Relaxed crystal structures

Sc2Ir4PtAlB2 (P4/mbm), relaxed in r2SCAN:
{"group": "P4/mbm", "cell": {"a": 9.288, "c": 3.116}, "sites": [["Sc", "4g", 0.1783, 0.6783, 0], ["Pt", "2c", 0, 0.5, 0.5], ["Ir", "8j", 0.0694, 0.2168, 0.5], ["Al", "2a", 0, 0, 0], ["B", "4g", 0.374, 0.874, 0]]}

Sc2RhIr4AlB2 (P4/mbm), relaxed in r2SCAN:
{"group": "P4/mbm", "cell": {"a": 9.364, "c": 3.007}, "sites": [["Sc", "4g", 0.1755, 0.6755, 0], ["Rh", "2c", 0, 0.5, 0.5], ["Ir", "8j", 0.0692, 0.2164, 0.5], ["Al", "2a", 0, 0, 0], ["B", "4g", 0.376, 0.876, 0]]}

Zr2Ir5AlB2 (P4/mbm), relaxed in r2SCAN:
{"group": "P4/mbm", "cell": {"a": 9.236, "c": 3.212}, "sites": [["Zr", "4g", 0.1765, 0.6765, 0], ["Ir", "2c", 0, 0.5, 0.5], ["Ir", "8j", 0.07, 0.2162, 0.5], ["Al", "2a", 0, 0, 0], ["B", "4g", 0.3776, 0.8776, 0]]}

Sc2Ir5Si2B (P4/mbm), relaxed in r2SCAN:
{"group": "P4/mbm", "cell": {"a": 9.255, "c": 3.349}, "sites": [["Sc", "4g", 0.1716, 0.6716, 0], ["Ir", "2c", 0, 0.5, 0.5], ["Ir", "8j", 0.0673, 0.198, 0.5], ["B", "2a", 0, 0, 0], ["Si", "4g", 0.37, 0.87, 0]]}

Sc2Ir5B3 (P4/mbm), relaxed in r2SCAN:
{"group": "P4/mbm", "cell": {"a": 9.167, "c": 2.961}, "sites": [["Sc", "4g", 0.1752, 0.6752, 0], ["Ir", "2c", 0, 0.5, 0.5], ["Ir", "8j", 0.0676, 0.2049, 0.5], ["B", "2a", 0, 0, 0], ["B", "4g", 0.3721, 0.8721, 0]]}

Y2RhIr4AlB2 (P4/mbm), relaxed in r2SCAN:
{"group": "P4/mbm", "cell": {"a": 9.569, "c": 3.098}, "sites": [["Y", "4g", 0.1755, 0.6755, 0], ["Rh", "2c", 0, 0.5, 0.5], ["Ir", "8j", 0.0685, 0.2192, 0.5], ["Al", "2a", 0, 0, 0], ["B", "4g", 0.3773, 0.8773, 0]]}

Sc2Ir5GaB2 (P4/mbm), relaxed in r2SCAN:
{"group": "P4/mbm", "cell": {"a": 9.366, "c": 3.038}, "sites": [["Sc", "4g", 0.176, 0.676, 0], ["Ir", "2c", 0, 0.5, 0.5], ["Ir", "8j", 0.0703, 0.2163, 0.5], ["Ga", "2a", 0, 0, 0], ["B", "4g", 0.3755, 0.8755, 0]]}

Sc2RhIr4AlB2 (P2/m), relaxed in r2SCAN:
{"group": "P2/m", "cell": {"a": 9.384, "b": 3.01, "c": 9.366, "beta": 90.04}, "sites": [["Sc", "2m", 0.177, 0, 0.6758], ["Sc", "2m", 0.323, 0, 0.1763], ["Ir", "1f", 0, 0.5, 0.5], ["Ir", "1e", 0.5, 0.5, 0], ["Rh", "2n", 0.0699, 0.5, 0.216], ["Ir", "2n", 0.7845, 0.5, 0.0703], ["Ir", "2n", 0.5693, 0.5, 0.2845], ["Ir", "2n", 0.2834, 0.5, 0.4293], ["Al", "1a", 0, 0, 0], ["Al", "1g", 0.5, 0, 0.5], ["B", "2m", 0.3753, 0, 0.8755], ["B", "2m", 0.1244, 0, 0.3753]]}

Sc2RhIr4AlB2 (Cmmm), relaxed in r2SCAN:
{"group": "Cmmm", "cell": {"a": 7.84, "b": 11.264, "c": 3.005}, "sites": [["Sc", "4i", 0, 0.292, 0], ["Rh", "2c", 0.5, 0, 0.5], ["Ir", "8q", 0.1996, 0.1259, 0.5], ["Al", "2a", 0, 0, 0], ["B", "4g", 0.2932, 0, 0]]}
